Relaxed structures: PbTiO3/NaTa0.25Sb0.75O3 on LSAT(001)

Each layer is strained to the substrate's lattice, and an alloy is one ordered cell. In a superlattice, the layers' middles were held while the interfaces relaxed.

Bulk NaTa0.25Sb0.75O3, strained in its (001) plane, started from a⁻a⁻c⁺ tilts (NaTa0.25Sb0.75O3), relaxed in r2SCAN:
{"group": "P-1", "cell": {"a": 5.463, "b": 5.463, "c": 7.694, "alpha": 90.02, "beta": 90.09, "gamma": 90.0}, "sites": [["Na", "2i", 0.0318, 0.5043, 0.249], ["Na", "2i", 0.4688, 0.0074, 0.7505], ["O", "2i", 0.0148, 0.9247, 0.7492], ["O", "2i", 0.2074, 0.2944, 0.5451], ["O", "2i", 0.2132, 0.2884, 0.9614], ["O", "2i", 0.2875, 0.7872, 0.0378], ["O", "2i", 0.2932, 0.7941, 0.4569], ["O", "2i", 0.4785, 0.4146, 0.2504], ["Sb", "1b", 0, 0, 0.5], ["Sb", "1e", 0.5, 0.5, 0], ["Sb", "1h", 0.5, 0.5, 0.5], ["Ta", "1a", 0, 0, 0]]}

Bulk NaTa0.25Sb0.75O3, strained in its (001) plane, started from a⁻a⁻c⁻ tilts (NaTa0.25Sb0.75O3), relaxed in r2SCAN:
{"group": "P-1", "cell": {"a": 5.463, "b": 5.463, "c": 7.718, "alpha": 90.04, "beta": 90.2, "gamma": 90.0}, "sites": [["Na", "2i", 0.0101, 0.5006, 0.7505], ["Na", "2i", 0.4908, 0.9973, 0.2502], ["O", "2i", 0.0017, 0.0718, 0.2509], ["O", "2i", 0.2086, 0.708, 0.4577], ["O", "2i", 0.2213, 0.2795, 0.9649], ["O", "2i", 0.2793, 0.7779, 0.0369], ["O", "2i", 0.2918, 0.2084, 0.5406], ["O", "2i", 0.4939, 0.5821, 0.7494], ["Sb", "1b", 0, 0, 0.5], ["Sb", "1e", 0.5, 0.5, 0], ["Sb", "1h", 0.5, 0.5, 0.5], ["Ta", "1a", 0, 0, 0]]}

A superlattice of the two layers (11 Na, 72 O, 13 Pb, 8 Sb, 3 Ta and 13 Ti atoms), relaxed in r2SCAN:
120
Lattice="5.463 0 0 0 5.463 0 -0.0074 0.0303 47.1983" pbc="T T T"
Ta 5.462 5.409 0.031
Ti 2.689 2.667 0.105
O 3.931 1.228 0.152
O 4.253 3.934 0.155
O 0.369 0.081 1.948
Na 5.431 2.579 1.873
O 2.367 2.803 1.939
Na 2.747 5.298 1.871
O 3.837 1.11 3.526
O 4.353 3.845 3.529
Sb 2.735 2.729 3.864
Sb 5.455 5.464 3.865
O 1.117 1.605 4.185
O 1.61 4.334 4.187
Na 2.704 0.179 5.776
O 3.2 2.621 5.776
Na 0.039 2.909 5.776
O 5.045 5.382 5.775
O 1.16 1.582 7.403
O 1.573 4.31 7.397
Ta 5.46 0.012 7.694
Sb 2.729 2.744 7.694
O 3.885 1.177 7.991
O 4.298 3.905 7.984
O 0.408 0.096 9.623
Na 5.419 2.577 9.614
O 2.261 2.864 9.62
Na 2.752 5.305 9.61
O 3.851 1.151 11.194
O 4.334 3.879 11.209
Sb 5.459 0.018 11.541
Sb 2.727 2.75 11.541
O 1.12 1.62 11.872
O 1.604 4.349 11.887
Na 2.703 0.195 13.471
O 3.194 2.635 13.461
Na 0.036 2.923 13.468
O 5.047 5.404 13.458
O 1.151 1.595 15.089
O 1.571 4.324 15.114
Ta 5.449 0.029 15.385
Sb 2.726 2.752 15.38
O 3.868 1.177 15.664
O 4.298 3.909 15.675
O 0.356 0.144 17.315
Na 5.431 2.61 17.308
O 2.284 2.818 17.305
Na 2.726 5.324 17.295
O 4.328 3.887 18.921
O 3.81 1.13 18.968
Sb 5.452 0.029 19.239
Sb 2.714 2.76 19.229
O 1.623 4.395 19.404
O 1.073 1.673 19.551
O 3.011 2.758 21.175
O 5.225 5.386 21.184
Pb 2.73 0.114 21.371
Na 0.002 2.869 21.399
O 1.276 1.441 23.062
O 1.393 4.146 23.118
Ti 0.011 0.112 23.196
Ti 2.764 2.849 23.185
O 3.993 1.29 23.284
O 4.138 4.05 23.306
Pb 2.774 0.164 25.201
O 2.616 2.696 25.179
Pb 0.049 2.897 25.156
O 0.076 5.461 25.176
O 4.165 1.443 27.143
O 3.996 4.185 27.14
Ti 0.024 0.103 27.18
O 1.47 1.252 27.229
Ti 2.733 2.835 27.175
O 1.229 3.975 27.207
Pb 2.754 0.105 29.182
O 2.741 2.734 29.179
Pb 0.006 2.838 29.175
O 5.424 5.456 29.18
Ti 5.456 0.032 31.173
O 3.951 1.259 31.175
O 1.219 1.537 31.171
Ti 2.724 2.764 31.173
O 4.229 3.99 31.175
O 1.497 4.269 31.171
O -0.004 0.032 33.176
Pb 2.724 0.032 33.176
O 2.721 2.763 33.176
Pb 5.456 2.763 33.176
Ti 5.456 0.032 35.18
O 1.497 1.258 35.182
O 4.229 1.537 35.178
Ti 2.724 2.763 35.18
O 1.219 3.99 35.182
O 3.951 4.268 35.178
Pb 2.725 0.031 37.183
O 5.453 0.031 37.183
O 2.727 2.763 37.183
Pb 5.455 2.763 37.183
O 3.975 1.311 39.206
O 1.208 1.575 39.157
Ti 2.716 2.708 39.206
O 4.212 4.048 39.203
O 1.504 4.312 39.153
Ti 0 5.443 39.153
O 0.061 0.088 41.182
Pb 0.001 2.647 41.169
O 2.66 2.835 41.159
Pb 2.713 5.363 41.168
O 4.184 1.521 43.11
O 4.009 4.255 43.107
Ti 5.442 5.434 43.124
O 1.401 1.393 43.243
Ti 2.735 2.697 43.242
O 1.314 4.132 43.244
Pb 5.442 2.678 45.131
Pb 2.713 5.392 45.133
O 5.313 0.072 45.203
O 2.87 2.816 45.157
O 1.196 1.59 47.01
O 1.553 4.303 47.017
